Relaxed crystal structures

Er3Fe2Si3 (Cmcm), relaxed in r2SCAN:
{"group": "Cmcm", "cell": {"a": 4.102, "b": 10.376, "c": 13.653}, "sites": [["Er", "4c", 0, 0.1344, 0.25], ["Er", "8f", 0, 0.4187, 0.1135], ["Fe", "8f", 0, 0.2858, 0.582], ["Si", "4c", 0, 0.8284, 0.25], ["Si", "8f", 0, 0.1169, 0.0386]]}

Er3Fe2Si3 (Cmcm), relaxed in PBEsol:
{"group": "Cmcm", "cell": {"a": 4.019, "b": 10.261, "c": 13.309}, "sites": [["Er", "4c", 0, 0.1337, 0.25], ["Er", "8f", 0, 0.4188, 0.1123], ["Fe", "8f", 0, 0.2854, 0.5807], ["Si", "4c", 0, 0.823, 0.25], ["Si", "8f", 0, 0.1234, 0.0395]]}

LuFeB4 (Pbam), relaxed in r2SCAN:
{"group": "Pbam", "cell": {"a": 5.824, "b": 11.261, "c": 3.338}, "sites": [["Lu", "4g", 0.1274, 0.1498, 0], ["Fe", "4g", 0.1293, 0.4143, 0], ["B", "4h", 0.0228, 0.6925, 0.5], ["B", "4h", 0.1133, 0.5473, 0.5], ["B", "4h", 0.1373, 0.9682, 0.5], ["B", "4h", 0.2163, 0.8155, 0.5]]}
